Relaxed structures from a DFT study of HfCl4 adsorbed on hydroxylated monoclinic ZrO2(-111), with 2.3 terminal OH, 2.3 bridging OH and 2.3 H2O per nm²

They can include metastable forms and reference structures, such as a clean host or a free molecule. Learned potentials proposed many of the starting structures, and made any amorphous part.

A slab (Cl4H24HfO84Zr36), relaxed in r2SCAN+rVV10 with the first 54 atoms held:
149
Lattice="11.9703 0 0 -4.9808 11.1149 0 0 0 32" pbc="T T F"
H 5.86 0.413 5.001
H 0.212 4.119 5
H 6.529 7.819 5
H 2.756 1.686 5.136
H 9.077 5.382 5.142
H 3.428 9.094 5.138
O 3.111 2.58 5.241
H 2.304 3.185 5.204
O -2.541 6.278 5.242
H 8.622 6.88 5.203
O 3.781 9.988 5.242
H 2.974 10.592 5.203
O 6.649 0.411 5.551
O 0.999 4.117 5.552
O 7.317 7.815 5.551
H 7.423 2.475 5.791
H 1.771 6.178 5.792
H -3.879 9.885 5.791
O 7.936 3.178 6.227
O 2.284 6.881 6.227
O -3.366 10.587 6.227
O 10.723 0.509 6.805
O 5.073 4.215 6.805
O -0.578 7.92 6.805
O 4.259 0.51 6.94
O -1.391 4.214 6.941
O 4.928 7.92 6.941
Zr 9.599 2.321 7.351
Zr 3.822 2.596 7.441
Zr 3.949 6.026 7.35
Zr -1.828 6.301 7.441
Zr -1.702 9.731 7.35
Zr 4.492 10.006 7.441
O 8.315 0.715 7.514
O 2.665 4.42 7.515
O -2.986 8.125 7.513
Zr 6.312 0.16 7.612
O 1.773 2 7.566
Zr 0.662 3.865 7.612
O 8.094 5.705 7.568
Zr 6.982 7.569 7.612
O 2.442 9.41 7.565
Zr 0.514 0.441 7.912
Zr 6.833 4.146 7.912
Zr 1.183 7.851 7.912
O 5.869 2.146 8.228
O 0.219 5.851 8.228
O 6.539 9.556 8.228
O -0.573 2.288 8.497
O 5.747 5.994 8.497
O 0.096 9.698 8.497
O 8.567 3.174 8.825
O 2.917 6.88 8.825
O -2.733 10.584 8.825
O 3.785 2.925 9.484
O -1.863 6.623 9.482
O 4.439 10.306 9.497
O 6.681 0.2 9.878
O 1.033 3.916 9.883
O 7.343 7.628 9.882
O 0.218 0.333 10.048
O 0.893 7.754 10.044
O 6.532 4.033 10.056
Zr 5.522 2.041 10.393
Zr -0.125 5.755 10.397
Zr 6.178 9.457 10.395
O 4.237 0.45 10.578
O -1.405 4.164 10.6
O 4.916 7.862 10.629
Zr -0.264 2.356 10.661
Zr 6.07 6.056 10.695
Zr 0.405 9.761 10.653
Zr 8.589 3.562 10.835
Zr -2.708 10.99 10.834
O 9.742 1.726 10.852
O 4.111 5.441 10.923
Zr 2.951 7.281 10.855
O -1.564 9.156 10.881
Zr 8.469 0.144 11.09
Zr 2.819 3.852 11.072
Zr -2.83 7.554 11.062
O 1.776 1.872 11.428
O 8.12 5.577 11.4
O 2.435 9.278 11.454
O 7.321 1.979 11.623
O 1.687 5.741 11.607
O -4.003 9.425 11.635
O 4.491 2.854 11.978
O -1.098 6.674 11.965
O 5.221 10.365 12.002
O -0.232 2.764 12.681
O 6.136 6.514 12.721
O 0.439 10.239 12.683
O 8.981 3.636 12.945
O -2.397 11.056 12.982
O 3.339 7.451 13.091
O 2.459 3.77 13.223
O -3.185 7.472 13.206
O 8.127 0.047 13.267
O 6.492 3.893 13.496
Zr 1.511 1.797 13.573
Zr 7.869 5.414 13.554
Zr 2.134 9.214 13.596
Zr 7.686 2.097 13.837
O 0.896 7.638 13.761
Zr -3.643 9.459 13.776
O 0.227 0.219 13.876
Zr 2.042 5.771 13.851
Zr 4.546 3.337 13.994
O 0.064 5.201 13.986
Zr -1.13 7.046 14.006
Zr 5.211 10.808 14.038
O 6.323 8.917 14.132
O 5.764 1.499 14.225
Zr -1.258 3.628 14.177
Zr -0.621 11.034 14.18
Zr 5.103 7.252 14.27
O 4.094 5.365 14.434
O 9.756 1.681 14.481
O -1.67 9.125 14.515
O -2.322 5.44 14.635
O 3.274 1.711 14.661
O 3.813 9.213 14.995
O 6.862 6.292 15.161
O 0.915 10.011 15.244
O 0.415 2.735 15.261
O 7.831 3.321 15.576
H 0.941 3.383 15.753
O 1.758 5.705 15.904
H 1.381 10.547 15.912
O -3.824 9.805 16.025
H 6.328 3.478 16.055
O 5.318 3.561 16.133
H 7.083 6.187 16.087
H 0.412 6.513 16.216
O -0.418 7.095 16.16
O 5.616 10.633 16.243
H 8.344 2.929 16.292
H 7.216 9.998 16.308
H 5.141 4.469 16.408
H -0.084 7.979 16.381
H 2.477 5.895 16.516
H 10.769 0.365 16.674
H -3.347 9.333 16.713
Cl 7.773 0.583 16.999
Cl 4.878 7.197 16.982
Hf 3.953 9.542 17.069
Cl 1.927 8.558 17.897
Cl 5.085 9.868 19.132

A slab (Cl4H24HfO84Zr36), relaxed in r2SCAN+rVV10 with the first 54 atoms held:
149
Lattice="11.9703 0 0 -4.9808 11.1149 0 0 0 32" pbc="T T F"
H 5.86 0.413 5.001
H 0.212 4.119 5
H 6.529 7.819 5
H 2.756 1.686 5.136
H 9.077 5.382 5.142
H 3.428 9.094 5.138
O 3.111 2.58 5.241
H 2.304 3.185 5.204
O -2.541 6.278 5.242
H 8.622 6.88 5.203
O 3.781 9.988 5.242
H 2.974 10.592 5.203
O 6.649 0.411 5.551
O 0.999 4.117 5.552
O 7.317 7.815 5.551
H 7.423 2.475 5.791
H 1.771 6.178 5.792
H -3.879 9.885 5.791
O 7.936 3.178 6.227
O 2.284 6.881 6.227
O -3.366 10.587 6.227
O 10.723 0.509 6.805
O 5.073 4.215 6.805
O -0.578 7.92 6.805
O 4.259 0.51 6.94
O -1.391 4.214 6.941
O 4.928 7.92 6.941
Zr 9.599 2.321 7.351
Zr 3.822 2.596 7.441
Zr 3.949 6.026 7.35
Zr -1.828 6.301 7.441
Zr -1.702 9.731 7.35
Zr 4.492 10.006 7.441
O 8.315 0.715 7.514
O 2.665 4.42 7.515
O -2.986 8.125 7.513
Zr 6.312 0.16 7.612
O 1.773 2 7.566
Zr 0.662 3.865 7.612
O 8.094 5.705 7.568
Zr 6.982 7.569 7.612
O 2.442 9.41 7.565
Zr 0.514 0.441 7.912
Zr 6.833 4.146 7.912
Zr 1.183 7.851 7.912
O 5.869 2.146 8.228
O 0.219 5.851 8.228
O 6.539 9.556 8.228
O -0.573 2.288 8.497
O 5.747 5.994 8.497
O 0.096 9.698 8.497
O 8.567 3.174 8.825
O 2.917 6.88 8.825
O -2.733 10.584 8.825
O 3.784 2.923 9.485
O -1.864 6.62 9.483
O 4.438 10.303 9.498
O 6.68 0.2 9.877
O 1.032 3.916 9.885
O 7.343 7.628 9.882
O 0.218 0.332 10.048
O 0.893 7.753 10.044
O 6.532 4.032 10.057
Zr 5.521 2.04 10.393
Zr -0.126 5.755 10.398
Zr 6.178 9.457 10.396
O 4.236 0.449 10.581
O -1.404 4.164 10.608
O 4.917 7.863 10.637
Zr 0.405 9.759 10.65
Zr -0.265 2.355 10.662
Zr 6.07 6.055 10.695
O 9.739 1.727 10.844
Zr 8.588 3.561 10.835
Zr -2.709 10.988 10.834
O 4.108 5.44 10.918
Zr 2.951 7.28 10.854
O -1.566 9.155 10.877
Zr 8.47 0.145 11.09
Zr 2.819 3.849 11.073
Zr -2.83 7.553 11.062
O 1.774 1.87 11.43
O 8.121 5.576 11.403
O 2.436 9.277 11.453
O 7.32 1.977 11.622
O 1.686 5.739 11.608
O -4.004 9.423 11.638
O 4.491 2.853 11.98
O -1.096 6.68 11.968
O 5.232 10.384 12.003
O -0.241 2.741 12.687
O 6.127 6.497 12.72
O 0.437 10.23 12.68
O 8.979 3.63 12.946
O -2.403 11.053 12.979
O 3.331 7.447 13.089
O 2.454 3.764 13.224
O -3.182 7.469 13.21
O 8.126 0.043 13.266
O 6.491 3.888 13.499
Zr 1.508 1.793 13.576
Zr 7.863 5.41 13.557
Zr 2.131 9.21 13.595
Zr 7.687 2.091 13.838
Zr 2.037 5.766 13.848
O 0.892 7.634 13.776
Zr -3.648 9.449 13.781
O 0.243 0.207 13.938
Zr 4.545 3.334 13.999
O 0.053 5.197 13.974
Zr -1.134 7.042 14.012
Zr 5.21 10.8 14.044
O 6.305 8.909 14.099
O 5.761 1.498 14.225
Zr -1.264 3.622 14.181
Zr -0.621 11.033 14.171
Zr 5.097 7.247 14.267
O 4.085 5.361 14.43
O 9.759 1.672 14.484
O -1.678 9.144 14.536
O -2.329 5.438 14.636
O 3.27 1.705 14.668
O 3.805 9.213 14.993
O 6.839 6.27 15.163
O 0.915 10.016 15.239
O 0.418 2.747 15.263
O 7.844 3.305 15.574
H 0.94 3.415 15.735
O 1.745 5.663 15.902
H 1.381 10.557 15.902
H 6.341 3.483 16.049
O -3.953 9.389 16.041
O 5.333 3.583 16.126
H 7.175 6.407 16.051
H 0.404 6.479 16.215
O -0.423 7.066 16.163
H 8.351 2.911 16.292
H 7.144 9.774 16.311
O 5.618 10.587 16.251
H 5.184 4.505 16.373
H -0.089 7.943 16.407
H 2.465 5.848 16.515
H 10.815 0.299 16.698
H -3.288 9.544 16.718
Cl 7.767 0.577 16.999
Cl 4.864 7.197 16.978
Hf 3.933 9.53 17.072
Cl 1.903 8.543 17.889
Cl 5.048 9.868 19.142

A slab (Cl4H24HfO84Zr36), relaxed in r2SCAN+rVV10 with the first 54 atoms held:
149
Lattice="11.9703 0 0 -4.9808 11.1149 0 0 0 32" pbc="T T F"
H 5.86 0.413 5.001
H 0.212 4.119 5
H 6.529 7.819 5
H 2.756 1.686 5.136
H 9.077 5.382 5.142
H 3.428 9.094 5.138
O 3.111 2.58 5.241
H 2.304 3.185 5.204
O -2.541 6.278 5.242
H 8.622 6.88 5.203
O 3.781 9.988 5.242
H 2.974 10.592 5.203
O 6.649 0.411 5.551
O 0.999 4.117 5.552
O 7.317 7.815 5.551
H 7.423 2.475 5.791
H 1.771 6.178 5.792
H -3.879 9.885 5.791
O 7.936 3.178 6.227
O 2.284 6.881 6.227
O -3.366 10.587 6.227
O 10.723 0.509 6.805
O 5.073 4.215 6.805
O -0.578 7.92 6.805
O 4.259 0.51 6.94
O -1.391 4.214 6.941
O 4.928 7.92 6.941
Zr 9.599 2.321 7.351
Zr 3.822 2.596 7.441
Zr 3.949 6.026 7.35
Zr -1.828 6.301 7.441
Zr -1.702 9.731 7.35
Zr 4.492 10.006 7.441
O 8.315 0.715 7.514
O 2.665 4.42 7.515
O -2.986 8.125 7.513
Zr 6.312 0.16 7.612
O 1.773 2 7.566
Zr 0.662 3.865 7.612
O 8.094 5.705 7.568
Zr 6.982 7.569 7.612
O 2.442 9.41 7.565
Zr 0.514 0.441 7.912
Zr 6.833 4.146 7.912
Zr 1.183 7.851 7.912
O 5.869 2.146 8.228
O 0.219 5.851 8.228
O 6.539 9.556 8.228
O -0.573 2.288 8.497
O 5.747 5.994 8.497
O 0.096 9.698 8.497
O 8.567 3.174 8.825
O 2.917 6.88 8.825
O -2.733 10.584 8.825
O 3.766 2.881 9.497
O -1.883 6.586 9.498
O 4.441 10.283 9.476
O 6.667 0.208 9.88
O 1.022 3.905 9.882
O 7.337 7.598 9.877
O 0.217 0.331 10.046
O 6.539 4.039 10.045
O 0.885 7.735 10.049
Zr 5.501 2.048 10.389
Zr -0.116 5.743 10.396
Zr 6.196 9.441 10.387
O 4.257 0.45 10.687
Zr -0.259 2.342 10.68
O -1.4 4.17 10.661
Zr 6.049 6.05 10.675
O 4.913 7.861 10.697
Zr 0.405 9.753 10.681
O 9.725 1.74 10.823
Zr 8.598 3.575 10.836
O 4.073 5.432 10.824
O -1.564 9.135 10.818
Zr 2.926 7.23 10.854
Zr -2.71 10.959 10.85
Zr 8.477 0.146 11.025
Zr 2.801 3.861 11.095
Zr -2.836 7.559 11.065
O 1.794 1.849 11.43
O 2.474 9.254 11.403
O 8.084 5.563 11.45
O 7.306 2.015 11.622
O 1.641 5.702 11.635
O -3.979 9.4 11.588
O 5.252 10.423 11.933
O 4.59 3.012 11.985
O -1.05 6.734 11.993
O -0.274 2.678 12.698
O 6.019 6.365 12.718
O 0.425 10.022 12.727
O 8.904 3.611 12.993
O -2.346 10.989 13.028
O 8.102 0.032 13.15
O 3.138 7.299 13.074
O 2.447 3.74 13.204
O -3.216 7.425 13.203
Zr 2.216 9.189 13.525
Zr 1.497 1.739 13.571
Zr 7.765 5.444 13.586
O 0.267 0.14 13.835
Zr 7.67 2.008 13.756
O 6.358 8.834 13.938
Zr -3.617 9.396 13.864
O 5.692 1.421 14.005
Zr 4.503 3.286 14.013
O 0.005 5.165 13.998
Zr -1.187 6.948 13.996
Zr 5.231 10.73 13.956
O 6.598 3.827 14.063
Zr 2.031 5.651 14.056
Zr -1.291 3.554 14.244
Zr 5.004 7.299 14.218
Zr -0.622 10.992 14.256
O -1.505 8.973 14.438
O 9.654 1.651 14.509
O 4.126 5.307 14.452
O 0.902 7.602 14.473
O 4.002 9.19 14.547
O 3.274 1.713 14.646
O 9.529 5.41 14.643
O 0.427 2.583 15.216
O 1.292 10.098 15.23
O 6.689 6.426 15.288
H 1.009 3.316 15.609
H 7.212 7.109 15.742
H 6.954 0.421 15.883
O 1.789 4.651 15.851
O -3.919 9.22 15.903
O 7.402 1.305 15.981
H 11.331 0.559 16.228
H 6.719 10.162 16.238
O 5.94 10.797 16.172
O 5.017 3.394 16.317
H 8.253 1.141 16.408
H 5.566 4.19 16.377
Hf 0.757 8.62 16.396
O -1.535 3.821 16.542
H 2.525 4.663 16.47
Cl 2.979 7.334 16.501
H -3.142 9.314 16.47
H 5.574 2.66 16.615
H -1.631 4.77 16.729
Cl -1.002 10.608 16.838
Cl -1.056 7.014 16.881
H -0.73 3.532 16.99
Cl 1.433 9.195 18.595

A slab (Cl4H24HfO84Zr36), relaxed in r2SCAN+rVV10 with the first 54 atoms held:
149
Lattice="11.9703 0 0 -4.9808 11.1149 0 0 0 32" pbc="T T F"
H 5.86 0.413 5.001
H 0.212 4.119 5
H 6.529 7.819 5
H 2.756 1.686 5.136
H 9.077 5.382 5.142
H 3.428 9.094 5.138
O 3.111 2.58 5.241
H 2.304 3.185 5.204
O -2.541 6.278 5.242
H 8.622 6.88 5.203
O 3.781 9.988 5.242
H 2.974 10.592 5.203
O 6.649 0.411 5.551
O 0.999 4.117 5.552
O 7.317 7.815 5.551
H 7.423 2.475 5.791
H 1.771 6.178 5.792
H -3.879 9.885 5.791
O 7.936 3.178 6.227
O 2.284 6.881 6.227
O -3.366 10.587 6.227
O 10.723 0.509 6.805
O 5.073 4.215 6.805
O -0.578 7.92 6.805
O 4.259 0.51 6.94
O -1.391 4.214 6.941
O 4.928 7.92 6.941
Zr 9.599 2.321 7.351
Zr 3.822 2.596 7.441
Zr 3.949 6.026 7.35
Zr -1.828 6.301 7.441
Zr -1.702 9.731 7.35
Zr 4.492 10.006 7.441
O 8.315 0.715 7.514
O 2.665 4.42 7.515
O -2.986 8.125 7.513
Zr 6.312 0.16 7.612
O 1.773 2 7.566
Zr 0.662 3.865 7.612
O 8.094 5.705 7.568
Zr 6.982 7.569 7.612
O 2.442 9.41 7.565
Zr 0.514 0.441 7.912
Zr 6.833 4.146 7.912
Zr 1.183 7.851 7.912
O 5.869 2.146 8.228
O 0.219 5.851 8.228
O 6.539 9.556 8.228
O -0.573 2.288 8.497
O 5.747 5.994 8.497
O 0.096 9.698 8.497
O 8.567 3.174 8.825
O 2.917 6.88 8.825
O -2.733 10.584 8.825
O 3.766 2.878 9.5
O -1.884 6.582 9.499
O 4.44 10.28 9.476
O 6.666 0.208 9.88
O 1.021 3.905 9.883
O 7.337 7.596 9.877
O 0.217 0.33 10.045
O 6.54 4.039 10.045
O 0.885 7.733 10.049
Zr 5.501 2.048 10.393
Zr -0.117 5.742 10.396
Zr 6.195 9.44 10.387
O 4.258 0.45 10.696
Zr -0.261 2.342 10.678
O -1.401 4.171 10.667
Zr 6.05 6.048 10.676
O 4.916 7.86 10.704
Zr 0.406 9.75 10.678
O 9.723 1.742 10.821
Zr 8.596 3.576 10.839
O 4.072 5.432 10.819
O -1.566 9.133 10.813
Zr -2.711 10.957 10.848
Zr 2.927 7.23 10.854
Zr 8.476 0.147 11.025
Zr 2.803 3.861 11.096
Zr -2.837 7.556 11.066
O 1.792 1.848 11.429
O 2.477 9.254 11.401
O 8.081 5.562 11.458
O 7.305 2.015 11.624
O 1.642 5.702 11.635
O -3.98 9.399 11.586
O 5.254 10.43 11.929
O 4.597 3.022 11.992
O -1.047 6.737 11.993
O -0.279 2.675 12.698
O 6.011 6.342 12.723
O 0.422 10 12.723
O 8.887 3.61 13.002
O -2.352 10.982 13.021
O 3.136 7.299 13.072
O 8.103 0.026 13.151
O 2.447 3.739 13.202
O -3.215 7.423 13.203
Zr 2.218 9.184 13.524
Zr 1.493 1.738 13.566
Zr 7.756 5.441 13.604
O 0.268 0.139 13.85
Zr 7.667 2.002 13.764
O 6.353 8.837 13.912
Zr -3.621 9.393 13.86
O 5.691 1.407 13.974
Zr 4.511 3.293 14.024
O 0.001 5.163 13.992
Zr 2.028 5.648 14.042
Zr -1.188 6.948 13.996
Zr 5.229 10.723 13.952
O 6.597 3.818 14.141
Zr -1.294 3.553 14.244
Zr 5.009 7.292 14.223
Zr -0.623 10.986 14.236
O -1.507 8.976 14.449
O 9.661 1.648 14.505
O 4.118 5.311 14.456
O 0.904 7.596 14.476
O 3.268 1.711 14.631
O 9.531 5.411 14.644
O 4.002 9.182 14.553
O 0.432 2.592 15.214
O 1.28 10.091 15.229
O 6.716 6.473 15.27
H 1.011 3.325 15.604
H 7.233 7.171 15.709
O 1.792 4.668 15.849
H 6.958 0.412 15.887
O -3.939 9.182 15.898
O 7.435 1.28 15.966
H 11.328 0.537 16.234
H 6.7 10.137 16.241
O 5.929 10.78 16.176
O 4.839 3.077 16.349
H 8.299 1.09 16.358
Hf 0.764 8.614 16.397
O -1.528 3.827 16.541
H 2.539 4.7 16.454
Cl 2.962 7.362 16.544
H -3.165 9.262 16.47
H 4.56 2.195 16.64
H 5.757 3.18 16.628
H -1.644 4.775 16.724
Cl -1.019 10.694 16.821
Cl -1.073 7.04 16.885
H -0.715 3.558 16.988
Cl 1.373 9.233 18.605
